Relaxed point defects in InNaCdI2Br2 (Pnma)

Each is one defect in a periodic cell, named by the atoms that it adds and removes. Nearby atoms may have rearranged, and its site needn't be the most stable one. Unless it was free, the lattice is the bulk crystal's, which may come from another functional.

One interstitial I atom (Br24Cd12I25In12Na12, charge +1), loosely relaxed in r2SCAN:
85
Lattice="0 -13.0068 0 -14.0981 0 0 0 0 -15.5162" pbc="T T T"
Br -5.343 -11.895 -15.062
Br -5.34 -3.191 -15.064
Br -5.385 -7.543 -15.006
I -1.396 -11.932 -14.583
I -1.397 -3.141 -14.582
I -1.431 -7.538 -14.475
Cd -13.324 -1.03 -14.227
Cd -13.53 -9.675 -13.961
Cd -13.546 -5.392 -13.957
Na -8.007 -11.888 -13.875
Na -8.08 -7.537 -13.855
Na -8.003 -3.193 -13.875
I -11.551 -11.773 -13.65
I -11.57 -3.3 -13.622
I -11.436 -7.531 -13.238
In -4.083 -1.041 -13.18
In -4.299 -9.734 -13.09
In -4.293 -5.353 -13.089
Br -7.23 -5.357 -12.05
Br -6.843 -1.04 -12.115
Br -7.236 -9.73 -12.049
Br -0.159 -9.766 -11.258
Br -0.178 -5.309 -11.254
Br -0.374 -1.034 -11.26
I -9.976 -1.023 -11.109
In -11.232 -9.66 -10.514
In -11.25 -5.417 -10.509
I -4.291 -7.543 -10.057
I -4.297 -11.861 -10.036
I -4.293 -3.235 -10.038
In -12.303 -1.029 -9.886
Na -0.98 -7.535 -9.48
Na -1.248 -11.763 -9.378
Cd -6.27 -9.676 -9.411
Cd -6.27 -5.413 -9.414
Na -1.253 -3.308 -9.373
Cd -6.221 -1.044 -9.364
I -8.349 -7.539 -8.827
I -8.237 -11.828 -8.7
I -8.225 -3.262 -8.702
Br -12.312 -7.541 -8.457
Br -12.484 -12.009 -8.307
Br -12.484 -3.06 -8.309
Br -1.538 -9.646 -7.501
Br -1.535 -5.43 -7.496
Br -1.59 -1.032 -7.491
I -5.649 -9.651 -6.434
I -5.656 -5.432 -6.438
I -5.627 -1.043 -6.423
Na -12.971 -9.548 -6.297
Na -12.962 -5.525 -6.295
Na -13.086 -1.031 -6.054
Cd -7.732 -11.868 -5.798
Cd -7.776 -7.547 -5.848
Cd -7.727 -3.22 -5.805
In -2.794 -11.819 -5.59
In -2.796 -7.541 -5.567
In -2.793 -3.259 -5.594
I -9.787 -9.703 -5.314
I -9.781 -5.38 -5.312
I -9.755 -1.041 -5.298
Br -13.905 -11.742 -4.612
Br -13.931 -7.536 -4.56
Br -13.902 -3.33 -4.615
Br -6.859 -11.86 -3.217
Br -6.886 -7.542 -3.23
Br -6.85 -3.219 -3.222
I -2.756 -1.034 -2.64
I -2.82 -9.693 -2.515
I -2.813 -5.378 -2.523
In -9.829 -11.84 -2.201
In -9.823 -7.533 -2.23
In -9.82 -3.231 -2.206
Cd -0.814 -11.838 -2.029
Cd -0.844 -7.536 -1.985
Cd -0.805 -3.237 -2.032
I -12.829 -1.036 -1.589
Na -6.006 -1.034 -1.471
Na -6.01 -9.692 -1.446
I -12.887 -9.64 -1.384
I -12.882 -5.43 -1.374
Na -6.003 -5.392 -1.449
Br -8.7 -9.701 -0.272
Br -8.7 -5.374 -0.271
Br -8.718 -1.038 -0.261

One interstitial I atom (Br24Cd12I25In12Na12, charge -1), loosely relaxed in r2SCAN:
85
Lattice="0 -13.0068 0 -14.0981 0 0 0 0 -15.5162" pbc="T T T"
Br -5.522 -11.919 -15.089
Br -5.422 -7.6 -15.085
Br -5.436 -3.27 -15.114
I -1.549 -11.781 -14.664
I -1.468 -3.354 -14.588
I -1.537 -7.573 -14.519
I -11.483 -11.75 -14.14
Cd -13.635 -9.713 -13.967
Na -8.122 -7.617 -13.894
Cd -13.577 -5.42 -13.936
Na -8.072 -3.261 -13.88
Na -8.178 -11.968 -13.801
I -11.364 -3.438 -13.516
I -11.578 -7.598 -13.34
In -4.129 -1.076 -13.257
In -4.278 -9.824 -13.222
In -4.221 -5.377 -13.22
Cd -12.494 -0.986 -12.746
Br -7.286 -9.778 -12.095
Br -7.247 -5.455 -12.141
Br -7.054 -1.113 -12.139
I -0.781 -1.05 -11.372
Br -0.214 -9.865 -11.267
Br -0.272 -5.428 -11.255
Br -10.515 -0.384 -11.07
In -11.342 -10.054 -10.294
In -11.407 -5.474 -10.288
I -4.339 -11.913 -10.075
I -4.32 -7.592 -10.135
I -4.323 -3.284 -10.104
Cd -6.266 -9.698 -9.509
Na -1.014 -7.641 -9.46
Cd -6.304 -5.466 -9.547
Cd -6.263 -1.104 -9.514
Na -1.176 -11.845 -9.262
Na -1.157 -3.338 -9.333
I -8.389 -7.608 -8.889
I -8.322 -3.312 -8.889
I -8.259 -11.823 -8.727
Br -12.429 -7.637 -8.335
Br -12.606 -3.408 -8.276
In -10.637 -1.071 -8.297
Br -12.636 -11.769 -8.113
Br -1.802 -9.682 -7.467
Br -1.789 -5.491 -7.545
Br -1.821 -1.112 -7.441
I -5.789 -5.439 -6.561
I -5.74 -9.685 -6.493
I -5.799 -1.128 -6.526
Na -13.179 -5.498 -6.409
Na -13.197 -9.646 -6.291
Na -13.352 -1.13 -6.176
Cd -7.879 -7.589 -5.925
Cd -7.782 -11.87 -5.782
Cd -7.816 -3.287 -5.845
In -2.969 -11.893 -5.493
In -2.943 -7.55 -5.534
In -2.934 -3.325 -5.532
I -9.847 -5.398 -5.408
I -9.839 -9.752 -5.321
I -9.733 -1.084 -4.987
Br -0.026 -11.854 -4.593
Br -14.074 -7.517 -4.622
Br -0.008 -3.389 -4.594
Br -6.936 -7.566 -3.328
Br -6.877 -3.314 -3.269
Br -6.859 -11.889 -3.242
I -2.909 -9.727 -2.612
I -2.899 -1.093 -2.588
I -2.897 -5.41 -2.514
In -9.883 -7.583 -2.257
In -9.943 -3.292 -2.182
In -10.011 -11.915 -2.108
Cd -0.947 -7.56 -2.013
Cd -0.805 -11.968 -1.946
Cd -0.839 -3.218 -1.928
Na -6.017 -9.72 -1.54
I -12.971 -9.607 -1.518
Na -6.051 -5.456 -1.508
I -12.898 -1.129 -1.548
Na -6.044 -1.095 -1.531
I -12.921 -5.478 -1.382
Br -8.705 -9.692 -0.351
Br -8.725 -5.47 -0.296
Br -8.745 -1.114 -0.326

One interstitial Na atom (Br24Cd12I24In12Na13, charge +1), loosely relaxed in r2SCAN:
85
Lattice="0 -13.0068 0 -14.0981 0 0 0 0 -15.5162" pbc="T T T"
Br -5.278 -3.251 -15.154
Br -5.456 -11.916 -15.145
Br -5.458 -7.593 -15.145
I -1.392 -11.893 -14.354
I -1.396 -7.612 -14.346
I -1.337 -3.251 -14.276
Na -8.155 -11.923 -13.988
Na -8.157 -7.587 -13.987
Na -7.812 -3.253 -13.865
Cd -13.392 -9.754 -13.702
Cd -13.467 -5.467 -13.631
Cd -13.468 -1.035 -13.629
I -11.424 -11.932 -13.156
In -4.341 -9.754 -13.193
I -11.422 -7.578 -13.152
In -4.235 -5.483 -13.178
In -4.235 -1.02 -13.178
I -11.47 -3.25 -12.834
Br -7.293 -9.756 -12.188
Br -7.222 -5.482 -12.175
Br -7.221 -1.023 -12.176
Br -0.211 -9.754 -11.092
Br -0.242 -5.464 -11.038
Br -0.246 -1.038 -11.037
I -4.308 -3.253 -10.175
I -4.326 -11.894 -10.125
I -4.328 -7.618 -10.125
In -11.361 -9.756 -10.047
In -11.352 -5.49 -9.987
In -11.354 -1.015 -9.984
Cd -6.345 -9.756 -9.58
Cd -6.276 -5.439 -9.591
Cd -6.276 -1.066 -9.59
Na -1.089 -11.882 -9.261
Na -1.089 -7.629 -9.264
Na -1.078 -3.253 -9.301
I -8.35 -3.253 -9.038
I -8.373 -11.904 -8.899
I -8.371 -7.608 -8.901
Br -12.48 -11.89 -8.071
Br -12.479 -7.621 -8.074
Br -12.46 -3.25 -8.133
Br -1.704 -9.756 -7.297
Br -1.693 -5.411 -7.35
Br -1.693 -1.094 -7.348
I -5.714 -9.757 -6.568
I -5.698 -5.437 -6.644
I -5.697 -1.071 -6.64
Na -13.12 -5.415 -6.185
Cd -7.675 -3.253 -6.166
Na -13.12 -1.087 -6.18
Na -13.114 -9.756 -6.104
Cd -7.754 -11.888 -5.967
Cd -7.754 -7.627 -5.967
I -9.756 -5.385 -5.517
I -9.753 -1.118 -5.516
In -2.82 -11.948 -5.412
In -2.818 -7.562 -5.415
In -2.787 -3.254 -5.417
I -9.778 -9.758 -5.337
Br -13.966 -11.949 -4.335
Br -13.961 -7.56 -4.343
Br -13.915 -3.252 -4.35
Br -6.809 -3.254 -3.464
Br -6.915 -11.974 -3.345
Br -6.918 -7.533 -3.343
In -9.654 -3.264 -3.08
In -9.878 -11.949 -2.355
I -2.868 -9.752 -2.394
In -9.882 -7.563 -2.352
I -2.769 -5.411 -2.32
I -2.761 -1.087 -2.317
Cd -0.883 -11.863 -1.781
Cd -0.875 -7.64 -1.781
Cd -0.806 -3.253 -1.755
Na -6.09 -9.754 -1.57
Na -6.026 -5.402 -1.519
Na -6.022 -1.102 -1.527
I -12.86 -9.764 -1.16
I -12.819 -5.405 -1.101
I -12.827 -1.094 -1.101
Br -8.811 -9.753 -0.455
Br -8.75 -5.315 -0.363
Br -8.749 -1.186 -0.367
Na -10.755 -3.251 -0.207

One interstitial Cd atom (Br24Cd13I24In12Na12, charge +2), relaxed in r2SCAN:
85
Lattice="0 -13.0068 0 -14.0981 0 0 0 0 -15.5162" pbc="T T T"
Br -5.466 -7.467 -15.163
Br -5.481 -3.396 -15.177
Br -5.355 -11.933 -15.086
I -1.333 -11.907 -14.277
I -1.283 -7.503 -14.323
I -1.304 -3.234 -14.271
Na -8.089 -11.925 -13.963
Na -8.295 -7.635 -14.023
Na -8.269 -3.245 -14.034
Cd -13.23 -5.411 -13.854
Cd -13.387 -9.741 -13.672
Cd -13.33 -1 -13.615
In -4.862 -5.47 -13.54
In -4.221 -0.997 -13.167
I -11.358 -11.881 -13.091
In -4.199 -9.811 -13.125
I -11.401 -7.549 -13.059
I -11.408 -3.262 -13.048
Br -7.192 -9.704 -12.22
Br -7.224 -5.431 -12.228
Br -7.16 -1.153 -12.21
Cd -2.688 -4.79 -12.098
Br -0.224 -9.72 -11.077
Br -0.361 -5.409 -11.045
Br -0.193 -1.107 -11.033
I -4.323 -11.904 -10.238
I -4.283 -7.559 -10.152
In -11.356 -9.728 -10.071
I -4.1 -3.256 -10.016
In -11.306 -1.048 -10.037
In -11.11 -5.414 -9.916
Cd -6.339 -9.73 -9.599
Cd -6.439 -0.91 -9.59
Cd -6.176 -5.426 -9.44
Na -1.042 -11.913 -9.274
Na -1.053 -7.633 -9.172
Na -0.879 -3.2 -9.061
I -8.436 -11.844 -9.002
I -8.333 -7.519 -8.971
I -8.244 -3.291 -9.025
Br -12.429 -11.896 -8.146
Br -12.42 -7.541 -8.135
Br -12.294 -3.264 -8.08
Br -1.673 -9.776 -7.313
Br -1.646 -5.419 -7.285
Br -1.629 -1.029 -7.302
I -5.738 -9.759 -6.681
I -5.712 -1.05 -6.732
I -5.679 -5.418 -6.531
Na -13.057 -9.756 -6.185
Na -13.009 -1.021 -6.172
Na -13.022 -5.432 -6.149
Cd -7.795 -11.895 -6.018
Cd -7.782 -7.598 -5.977
Cd -7.754 -3.231 -6.002
I -9.776 -9.748 -5.452
I -9.734 -1.07 -5.508
In -2.77 -7.599 -5.356
I -9.721 -5.405 -5.411
In -2.784 -3.212 -5.411
In -2.77 -11.91 -5.348
Br -13.872 -3.212 -4.467
Br -13.901 -7.601 -4.38
Br -13.908 -11.909 -4.339
Br -6.864 -11.952 -3.421
Br -6.848 -7.664 -3.374
Br -6.838 -3.165 -3.398
In -9.839 -11.942 -2.376
In -9.843 -7.645 -2.403
In -9.828 -3.204 -2.407
I -2.732 -9.741 -2.267
I -2.706 -5.392 -2.328
I -2.721 -1.087 -2.269
Cd -0.707 -3.234 -1.924
Cd -0.729 -7.585 -1.792
Na -6.102 -5.406 -1.785
Cd -0.736 -11.911 -1.746
Na -5.991 -9.866 -1.658
Na -5.999 -1.029 -1.61
I -12.762 -5.377 -1.23
I -12.788 -9.742 -1.083
I -12.812 -1.112 -1.063
Br -8.753 -5.427 -0.459
Br -8.663 -9.789 -0.442
Br -8.68 -1.066 -0.409

One interstitial Cd atom (Br24Cd13I24In12Na12, charge +1, atomic moments summing to 0.6 μB), loosely relaxed in r2SCAN:
85
Lattice="0 -13.0068 0 -14.0981 0 0 0 0 -15.5162" pbc="T T T"
Br -5.515 -7.643 -15.291
Br -5.463 -3.292 -15.201
Br -5.375 -11.94 -15.113
I -1.334 -11.913 -14.279
I -1.289 -7.489 -14.287
I -1.265 -3.244 -14.339
Na -8.095 -11.924 -13.973
Na -8.245 -7.634 -14.048
Na -8.212 -3.226 -14.035
Cd -13.2 -5.408 -13.802
Cd -13.384 -9.741 -13.666
Cd -13.333 -1.021 -13.65
In -4.848 -5.54 -13.543
In -4.257 -9.776 -13.207
In -4.28 -1.071 -13.192
I -11.361 -11.893 -13.087
I -11.354 -7.579 -13.092
I -11.358 -3.226 -13.1
Br -7.217 -9.709 -12.223
Br -7.353 -5.411 -12.195
Br -7.218 -1.113 -12.211
Cd -2.593 -4.917 -11.952
Br -0.198 -9.71 -11.06
Br -0.195 -1.115 -11.056
Br -0.024 -5.398 -10.999
I -4.311 -11.876 -10.23
I -4.3 -7.522 -10.161
In -11.324 -9.734 -10.042
I -4.294 -3.146 -9.99
In -11.302 -1.058 -10.038
In -11.122 -5.411 -9.948
Cd -6.311 -9.725 -9.605
Cd -6.36 -0.978 -9.58
Cd -6.284 -5.391 -9.525
Na -1.054 -11.915 -9.29
Na -1.007 -7.589 -9.198
Na -0.893 -3.2 -9.112
I -8.388 -11.886 -8.989
I -8.349 -7.56 -8.95
I -8.332 -3.243 -8.95
Br -12.44 -11.907 -8.14
Br -12.394 -7.56 -8.096
Br -12.325 -3.245 -8.061
Br -1.655 -9.753 -7.327
Br -1.64 -5.401 -7.32
Br -1.634 -1.042 -7.304
I -5.71 -9.746 -6.661
I -5.705 -5.406 -6.582
I -5.723 -1.039 -6.638
Na -13.044 -9.755 -6.172
Na -13.012 -1.031 -6.152
Na -13.02 -5.421 -6.143
Cd -7.786 -11.907 -6.013
Cd -7.775 -7.589 -5.994
Cd -7.763 -3.232 -5.996
I -9.768 -9.753 -5.458
I -9.756 -1.076 -5.463
In -2.765 -11.899 -5.357
In -2.77 -7.591 -5.373
I -9.739 -5.412 -5.407
In -2.78 -3.222 -5.39
Br -13.901 -11.898 -4.352
Br -13.905 -7.595 -4.381
Br -13.89 -3.22 -4.42
Br -6.886 -11.947 -3.398
Br -6.862 -7.641 -3.397
Br -6.855 -3.205 -3.39
In -9.865 -11.937 -2.393
In -9.839 -7.627 -2.409
In -9.832 -3.22 -2.402
I -2.726 -9.735 -2.278
I -2.711 -5.402 -2.322
I -2.714 -1.071 -2.302
Cd -0.732 -7.573 -1.774
Cd -0.699 -3.227 -1.838
Cd -0.733 -11.905 -1.746
Na -6.035 -9.855 -1.653
Na -6.07 -5.421 -1.724
Na -6.014 -1.046 -1.609
I -12.741 -5.396 -1.206
I -12.788 -9.726 -1.095
I -12.772 -1.061 -1.098
Br -8.736 -5.422 -0.462
Br -8.729 -9.807 -0.449
Br -8.711 -1.057 -0.431

One interstitial In atom (Br24Cd12I24In13Na12, charge +3), relaxed in r2SCAN:
85
Lattice="0 -13.0068 0 -14.0981 0 0 0 0 -15.5162" pbc="T T T"
Br -5.398 -11.943 -15.2
Br -5.481 -7.597 -15.154
Br -5.403 -3.25 -15.198
I -1.42 -11.914 -14.333
I -1.522 -7.611 -14.34
I -1.444 -3.304 -14.344
Na -8.025 -11.929 -14.014
Na -8.143 -7.589 -13.965
Na -8.029 -3.252 -14.015
Cd -13.661 -1.125 -13.999
Cd -13.575 -9.655 -13.721
Cd -13.597 -5.566 -13.728
In -4.353 -9.769 -13.273
In -4.358 -5.433 -13.272
In -4.387 -1.096 -13.256
I -11.266 -11.993 -13.207
I -11.285 -3.168 -13.211
I -11.457 -7.592 -13.108
Br -7.285 -9.772 -12.135
Br -7.29 -5.415 -12.134
Br -7.435 -1.091 -12.104
Br -14.052 -1.083 -11.221
In -11.283 -1.075 -11.24
Br -0.108 -9.827 -11.096
Br -0.115 -5.354 -11.102
I -4.129 -7.595 -10.251
I -4.367 -11.932 -10.157
In -11.211 -9.665 -10.169
In -11.218 -5.517 -10.176
I -4.368 -3.263 -10.155
Cd -6.135 -9.623 -9.656
Cd -6.138 -5.57 -9.655
Cd -6.266 -1.093 -9.597
Na -1.093 -11.946 -9.319
Na -0.93 -7.59 -9.317
Na -1.092 -3.237 -9.32
I -8.304 -7.596 -8.975
I -8.44 -11.949 -8.911
I -8.445 -3.244 -8.91
In -10.58 -1.092 -8.517
Br -12.325 -7.591 -8.204
Br -12.405 -12.076 -8.075
Br -12.408 -3.108 -8.081
Br -1.779 -1.091 -7.45
Br -1.544 -9.78 -7.394
Br -1.543 -5.406 -7.396
I -5.683 -9.737 -6.713
I -5.684 -5.457 -6.71
I -5.816 -1.095 -6.625
Na -12.982 -5.472 -6.159
Na -12.988 -9.723 -6.149
Cd -7.681 -11.815 -5.972
Cd -7.795 -7.597 -5.994
Cd -7.681 -3.378 -5.971
Na -13.395 -1.088 -6.032
I -9.939 -1.09 -5.676
I -9.75 -9.774 -5.45
In -2.685 -7.592 -5.46
I -9.748 -5.418 -5.45
In -2.812 -3.321 -5.452
In -2.809 -11.867 -5.444
Br -13.941 -11.851 -4.384
Br -13.853 -7.595 -4.366
Br -13.938 -3.344 -4.394
Br -6.937 -11.957 -3.383
Br -6.887 -7.593 -3.411
Br -6.938 -3.229 -3.382
I -2.777 -9.74 -2.376
In -9.86 -7.596 -2.379
I -2.778 -5.462 -2.377
I -2.76 -1.096 -2.4
In -9.872 -11.916 -2.297
In -9.872 -3.273 -2.298
Cd -0.848 -11.905 -1.826
Cd -0.787 -7.603 -1.819
Cd -0.849 -3.298 -1.842
Na -6.072 -9.753 -1.609
Na -6.073 -5.429 -1.608
Na -6.019 -1.088 -1.607
I -12.849 -1.1 -1.227
I -12.841 -9.779 -1.045
I -12.845 -5.42 -1.047
Br -8.778 -9.79 -0.412
Br -8.78 -5.395 -0.412
Br -8.732 -1.088 -0.416

One interstitial In atom (Br24Cd12I24In13Na12, charge +1), loosely relaxed in r2SCAN:
85
Lattice="0 -13.0068 0 -14.0981 0 0 0 0 -15.5162" pbc="T T T"
Br -5.328 -3.274 -15.055
Br -5.37 -11.972 -15.026
Br -5.373 -7.573 -15.035
I -1.131 -3.255 -14.77
I -1.31 -12.001 -14.389
I -1.298 -7.507 -14.395
Na -8.087 -3.273 -14.005
Na -8.116 -11.954 -13.905
Na -8.124 -7.587 -13.917
Cd -13.229 -5.465 -13.885
Cd -13.256 -1.05 -13.87
Cd -13.41 -9.762 -13.763
I -11.355 -3.256 -13.258
In -4.447 -5.539 -13.164
In -4.437 -1.013 -13.157
I -11.371 -11.924 -13.142
In -4.24 -9.77 -13.053
I -11.359 -7.607 -13.147
Br -7.225 -9.766 -12.135
Br -7.239 -5.382 -12.109
Br -7.236 -1.158 -12.106
In -2.502 -3.293 -11.992
Br -0.224 -9.755 -11.173
Br -0.192 -5.312 -11.187
Br -0.208 -1.206 -11.187
In -11.336 -9.764 -10.161
I -4.388 -11.955 -10.116
I -4.391 -7.568 -10.108
In -11.24 -5.404 -10.12
In -11.257 -1.105 -10.121
Cd -6.378 -9.763 -9.515
I -4.496 -3.262 -9.472
Na -1.101 -11.956 -9.389
Na -1.074 -7.555 -9.38
Cd -6.442 -5.484 -9.432
Cd -6.44 -1.03 -9.43
Na -0.807 -3.252 -9.029
I -8.459 -11.932 -8.893
I -8.447 -7.588 -8.891
I -8.431 -3.261 -8.823
Br -12.464 -11.95 -8.277
Br -12.451 -7.564 -8.271
Br -12.279 -3.258 -8.089
Br -1.678 -9.754 -7.484
Br -1.643 -5.461 -7.365
Br -1.65 -1.043 -7.369
I -5.772 -9.762 -6.602
I -5.809 -5.494 -6.476
I -5.811 -1.025 -6.474
Na -13.081 -9.756 -6.334
Na -12.986 -5.517 -6.218
Na -12.992 -0.988 -6.229
Cd -7.827 -11.91 -5.87
Cd -7.829 -7.612 -5.871
Cd -7.828 -3.257 -5.878
In -2.773 -7.645 -5.45
In -2.854 -3.251 -5.512
In -2.77 -11.86 -5.448
I -9.818 -9.77 -5.392
I -9.804 -5.436 -5.293
I -9.805 -1.075 -5.305
Br -13.856 -3.25 -4.618
Br -13.901 -11.853 -4.471
Br -13.904 -7.662 -4.472
Br -6.85 -11.898 -3.277
Br -6.847 -7.646 -3.276
Br -6.856 -3.259 -3.297
I -2.675 -5.417 -2.503
I -2.68 -1.074 -2.495
In -9.809 -11.898 -2.28
I -2.718 -9.748 -2.315
In -9.811 -7.65 -2.29
In -9.817 -3.258 -2.292
Cd -0.601 -3.238 -2.107
Cd -0.722 -11.917 -1.862
Cd -0.721 -7.58 -1.863
Na -5.977 -5.439 -1.566
Na -5.969 -1.096 -1.559
Na -5.994 -9.775 -1.504
I -12.686 -5.479 -1.33
I -12.686 -1.025 -1.32
I -12.776 -9.761 -1.157
Br -8.674 -5.452 -0.372
Br -8.668 -1.08 -0.359
Br -8.669 -9.774 -0.293

One interstitial In atom (Br24Cd12I24In13Na12, charge +2, atomic moments summing to 0.7 μB), relaxed in r2SCAN:
85
Lattice="0 -13.0068 0 -14.0981 0 0 0 0 -15.5162" pbc="T T T"
Br -5.42 -11.936 -15.19
Br -5.464 -7.598 -15.166
Br -5.419 -3.256 -15.186
I -1.416 -11.913 -14.36
I -1.424 -3.288 -14.359
I -1.453 -7.602 -14.341
Na -8.066 -11.917 -14.014
Na -8.14 -7.593 -13.978
Na -8.062 -3.273 -14.011
Cd -13.602 -1.102 -13.971
Cd -13.511 -9.689 -13.734
Cd -13.522 -5.51 -13.733
I -11.368 -11.94 -13.36
I -11.371 -3.241 -13.353
In -4.34 -9.758 -13.264
In -4.34 -5.44 -13.26
In -4.376 -1.093 -13.253
I -11.437 -7.592 -13.102
Br -7.268 -9.762 -12.174
Br -7.269 -5.431 -12.173
Br -7.408 -1.092 -12.135
Br -14.061 -1.085 -11.21
In -11.182 -1.083 -11.237
Br -0.14 -9.818 -11.105
Br -0.145 -5.364 -11.103
I -4.329 -11.936 -10.172
I -4.208 -7.605 -10.208
In -11.269 -5.464 -10.152
I -4.328 -3.263 -10.176
In -11.266 -9.72 -10.147
Cd -6.201 -9.687 -9.627
Cd -6.197 -5.515 -9.629
Cd -6.251 -1.096 -9.607
Na -1.065 -11.955 -9.322
Na -0.979 -7.591 -9.324
Na -1.064 -3.225 -9.321
I -8.319 -7.596 -8.963
I -8.336 -11.883 -8.926
I -8.336 -3.312 -8.922
In -10.56 -1.095 -8.374
Br -12.35 -7.593 -8.226
Br -12.441 -11.998 -8.042
Br -12.443 -3.192 -8.043
Br -1.58 -9.771 -7.398
Br -1.582 -5.416 -7.4
Br -1.768 -1.089 -7.443
I -5.664 -9.732 -6.66
I -5.66 -5.462 -6.662
I -5.789 -1.092 -6.624
Na -13.005 -9.726 -6.164
Na -13.004 -5.467 -6.169
Cd -7.684 -11.83 -5.966
Cd -7.771 -7.595 -5.997
Cd -7.678 -3.364 -5.963
Na -13.366 -1.089 -6.042
In -2.716 -7.594 -5.466
In -2.819 -3.317 -5.456
In -2.821 -11.871 -5.449
I -9.746 -9.768 -5.447
I -9.746 -5.421 -5.443
I -9.853 -1.091 -5.437
Br -13.963 -11.856 -4.392
Br -13.877 -7.596 -4.395
Br -13.961 -3.336 -4.395
Br -6.921 -11.947 -3.366
Br -6.893 -7.593 -3.393
Br -6.922 -3.24 -3.362
I -2.787 -9.737 -2.382
In -9.864 -7.593 -2.394
I -2.785 -5.459 -2.382
I -2.783 -1.096 -2.403
In -9.876 -11.913 -2.309
In -9.878 -3.277 -2.304
Cd -0.853 -11.909 -1.825
Cd -0.787 -7.6 -1.822
Cd -0.854 -3.288 -1.83
Na -6.066 -9.754 -1.605
Na -6.059 -5.433 -1.602
Na -6.029 -1.089 -1.594
I -12.87 -1.098 -1.257
I -12.856 -9.761 -1.109
I -12.862 -5.431 -1.105
Br -8.771 -9.769 -0.427
Br -8.767 -5.418 -0.425
Br -8.743 -1.092 -0.413

Br in place of one Na atom (Br25Cd12I24In12Na11, charge -2), relaxed in r2SCAN:
84
Lattice="0 -13.0068 0 -14.0981 0 0 0 0 -15.5162" pbc="T T T"
Br -4.635 -11.915 -15.421
Br -5.4 -7.662 -15.171
Br -5.398 -3.173 -15.171
Br -8.018 -11.941 -15.086
I -1.353 -7.61 -14.251
I -1.353 -3.232 -14.25
I -1.226 -11.924 -14.243
Na -8.078 -7.636 -13.922
Na -8.078 -3.194 -13.941
Cd -13.314 -9.784 -13.638
Cd -13.429 -5.421 -13.618
Cd -13.31 -1.057 -13.635
In -4.278 -5.419 -13.269
In -4.248 -9.842 -13.246
In -4.251 -0.985 -13.248
I -11.353 -11.922 -13.069
I -11.408 -7.568 -13.014
I -11.404 -3.275 -13.015
Br -7.095 -9.809 -12.174
Br -7.178 -5.414 -12.198
Br -7.09 -1.031 -12.168
Br -0.178 -9.752 -11.002
Br -0.198 -5.42 -10.998
Br -0.178 -1.086 -11.002
I -4.215 -7.561 -10.161
I -4.207 -3.276 -10.169
I -4.204 -11.917 -10.061
In -11.289 -9.784 -10.056
In -11.288 -1.052 -10.055
In -11.281 -5.422 -9.991
Cd -6.222 -9.75 -9.626
Cd -6.223 -5.416 -9.599
Cd -6.212 -1.084 -9.623
Na -1.03 -11.923 -9.214
Na -1.062 -7.592 -9.243
Na -1.061 -3.248 -9.24
I -8.282 -7.615 -9.038
I -8.28 -3.221 -9.044
I -8.308 -11.923 -8.899
Br -12.423 -11.921 -8.08
Br -12.447 -7.613 -8.124
Br -12.443 -3.23 -8.126
Br -1.647 -9.742 -7.267
Br -1.634 -5.419 -7.304
Br -1.642 -1.098 -7.269
I -5.655 -5.418 -6.674
I -5.694 -9.747 -6.632
I -5.693 -1.095 -6.633
Na -13.035 -5.421 -6.183
Na -13.029 -9.753 -6.118
Na -13.02 -1.088 -6.123
Cd -7.739 -7.609 -6.029
Cd -7.741 -3.233 -6.036
Cd -7.861 -11.921 -5.92
I -9.724 -5.422 -5.949
I -9.77 -9.718 -5.419
In -2.795 -7.59 -5.351
In -2.791 -3.248 -5.354
I -9.767 -1.12 -5.417
In -2.805 -11.925 -5.328
Br -13.939 -11.928 -4.377
Br -13.898 -7.544 -4.372
Br -13.897 -3.296 -4.371
Br -6.846 -11.919 -3.396
Br -6.881 -7.533 -3.429
Br -6.882 -3.314 -3.436
In -9.902 -7.131 -2.615
In -9.907 -3.732 -2.631
I -2.723 -9.729 -2.42
I -2.72 -1.118 -2.408
I -2.736 -5.422 -2.284
In -9.8 -11.928 -1.678
Cd -0.796 -11.926 -1.739
Cd -0.759 -7.616 -1.737
Cd -0.756 -3.232 -1.735
Na -6.046 -5.419 -1.546
Na -6.532 -9.97 -1.198
Na -6.517 -0.873 -1.227
I -12.854 -9.744 -1.135
I -12.852 -1.102 -1.131
I -12.819 -5.421 -1.039
Br -9.214 -8.982 -0.675
Br -9.211 -1.866 -0.708
Br -8.655 -5.421 -0.295
